Relaxed structures: Fm-3m NiO(100) on I4/mcm KN3(001)

2 cells of NiO(100) on 1 of KN3(001), with [011] along [010]; the film is strained by +3.3% and +3.2% in the plane and −1.4% along its normal. The learned potential PET-MAD placed the film on the substrate, for up to three pairs of terminations. DFT then relaxed up to 6 Å on each side of the interface, with the rest of the substrate held and the rest of the film rigid, and the same atoms of each slab alone.

The interface (12 K, 36 N, 36 Ni and 36 O atoms), relaxed in r2SCAN+rVV10:
120
Lattice="6.0584 0 0 0 6.0584 0 0 0 53.76" pbc="T T F"
N 0.84 2.202 7.282
N 0.008 3.033 7.274
N 5.23 3.86 7.268
K 6.056 0.003 8.695
K 3.036 3.035 8.698
N 5.229 2.196 10.409
N 6.057 3.029 10.406
N 0.827 3.861 10.406
N 3.033 0.002 10.499
N 2.201 0.833 10.495
N 3.862 5.228 10.488
K 0 0.005 12.211
K 3.028 3.033 12.213
N 3.029 0 13.955
N 3.865 0.836 13.955
N 0.836 2.193 13.955
N 0 3.029 13.955
N 5.223 3.865 13.955
N 2.193 5.223 13.955
K 0 0 15.681
K 3.029 3.029 15.681
N 3.029 0 17.408
N 2.193 0.836 17.408
N 5.223 2.193 17.408
N 0 3.029 17.408
N 0.836 3.865 17.408
N 3.865 5.223 17.408
K 0 0 19.135
K 3.029 3.029 19.135
N 3.029 0 20.862
N 3.865 0.836 20.862
N 0.836 2.193 20.862
N 0 3.029 20.862
N 5.223 3.865 20.862
N 2.193 5.223 20.862
K 3.031 3.029 22.626
K 0.002 6.058 22.627
N 2.203 0.827 24.391
N 5.23 2.192 24.363
N 0.003 3.025 24.356
N 0.834 3.858 24.357
N 3.866 5.222 24.396
N 3.035 6.053 24.392
K 3.033 3.021 26.172
K 0.007 6.053 26.176
N 3.045 0.001 27.509
N 3.876 0.835 27.535
N 2.215 5.227 27.51
Ni 4.508 1.459 29.941
O 0.003 3.015 29.942
Ni 1.556 4.566 29.948
Ni 1.5 1.507 30.039
O 3.033 3.015 29.968
Ni 4.562 4.506 30.039
O 0.005 6.043 29.967
O 3.029 6.041 30.098
O 1.51 1.517 32.036
O 4.56 1.518 32.004
Ni 0.003 3.019 31.992
Ni 3.032 3.018 32
O 1.505 4.523 32.007
O 4.557 4.529 32.036
Ni 0.003 6.048 32.001
Ni 3.034 6.047 32.05
Ni 1.515 1.513 34.062
Ni 4.553 1.514 34.051
O 0.004 3.023 34.059
O 3.034 3.024 34.056
Ni 1.515 4.534 34.051
Ni 4.552 4.534 34.062
O 0.005 6.053 34.056
O 3.034 6.053 34.069
Ni 0.005 0 36.094
Ni 3.034 0 36.094
O 1.52 1.514 36.094
O 4.549 1.514 36.094
Ni 0.005 3.029 36.094
Ni 3.034 3.029 36.094
O 1.52 4.544 36.094
O 4.549 4.544 36.094
O 0.005 0.005 38.139
O 3.034 0.005 38.139
Ni 1.52 1.52 38.139
Ni 4.549 1.52 38.139
O 0.005 3.034 38.139
O 3.034 3.034 38.139
Ni 1.52 4.549 38.139
Ni 4.549 4.549 38.139
Ni 0.005 0.01 40.184
Ni 3.034 0.01 40.184
O 1.52 1.525 40.184
O 4.549 1.525 40.184
Ni 0.005 3.04 40.184
Ni 3.034 3.04 40.184
O 1.52 4.554 40.184
O 4.549 4.554 40.184
O 0.005 0.009 42.242
O 3.034 0.009 42.242
O 0.004 3.04 42.242
O 3.033 3.04 42.242
Ni 1.519 1.525 42.258
Ni 4.548 1.525 42.258
Ni 1.519 4.554 42.257
Ni 4.548 4.554 42.257
Ni 0.002 0.011 44.328
Ni 3.031 0.011 44.328
O 1.517 1.525 44.311
O 4.547 1.525 44.311
Ni 0.002 3.039 44.328
Ni 3.031 3.039 44.328
O 1.517 4.554 44.309
O 4.546 4.554 44.309
O 0.003 0.008 46.412
O 3.032 0.008 46.412
Ni 1.517 1.524 46.39
Ni 4.546 1.524 46.39
O 0.003 3.038 46.411
O 3.032 3.038 46.411
Ni 1.517 4.553 46.389
Ni 4.546 4.553 46.389

The strained slab of Fm-3m NiO(100) alone (36 Ni and 36 O atoms), relaxed in r2SCAN+rVV10:
72
Lattice="6.0584 0 0 0 6.0584 0 0 0 30.24" pbc="T T F"
Ni 1.52 1.49 6.978
Ni 4.549 1.489 6.978
O 0.005 3.01 6.962
O 3.035 3.011 6.961
Ni 1.52 4.518 6.978
Ni 4.55 4.519 6.978
O 0.006 6.04 6.962
O 3.034 6.04 6.961
O 1.52 1.506 8.995
O 4.55 1.506 8.995
Ni 0.006 3.017 8.98
Ni 3.035 3.017 8.98
O 1.52 4.535 8.995
O 4.55 4.535 8.995
Ni 0.006 6.046 8.98
Ni 3.035 6.046 8.98
Ni 1.521 1.505 11.032
Ni 4.551 1.505 11.032
O 0.007 3.02 11.034
O 3.036 3.019 11.033
Ni 1.522 4.534 11.032
Ni 4.551 4.534 11.032
O 0.006 6.049 11.034
O 3.036 6.049 11.033
O 1.522 1.505 13.076
O 4.551 1.505 13.076
Ni 0.007 3.02 13.076
Ni 3.037 3.02 13.076
O 1.522 4.535 13.076
O 4.551 4.535 13.076
Ni 0.007 6.049 13.076
Ni 3.037 6.049 13.076
Ni 1.522 1.511 15.121
Ni 4.551 1.511 15.121
O 0.007 3.025 15.121
O 3.037 3.025 15.121
Ni 1.522 4.54 15.121
Ni 4.551 4.54 15.121
O 0.007 6.054 15.121
O 3.037 6.054 15.121
Ni 0.007 0.001 17.166
Ni 3.037 0.001 17.166
O 1.522 1.516 17.166
O 4.551 1.516 17.166
Ni 0.007 3.03 17.166
Ni 3.037 3.03 17.166
O 1.522 4.545 17.166
O 4.551 4.545 17.166
O 0.007 0 19.224
O 3.036 0 19.224
Ni 1.521 1.516 19.239
Ni 4.55 1.516 19.239
O 0.007 3.031 19.224
O 3.036 3.031 19.224
Ni 1.521 4.545 19.238
Ni 4.55 4.545 19.238
Ni 0.004 0.001 21.31
Ni 3.033 0.001 21.31
O 1.52 1.516 21.292
O 4.549 1.516 21.292
Ni 0.004 3.03 21.31
Ni 3.034 3.03 21.31
O 1.519 4.545 21.291
O 4.548 4.545 21.291
Ni 1.519 1.515 23.371
Ni 4.549 1.515 23.371
O 0.005 3.029 23.392
O 3.034 3.029 23.392
Ni 1.52 4.543 23.37
Ni 4.549 4.543 23.37
O 0.005 6.057 23.393
O 3.035 6.057 23.393
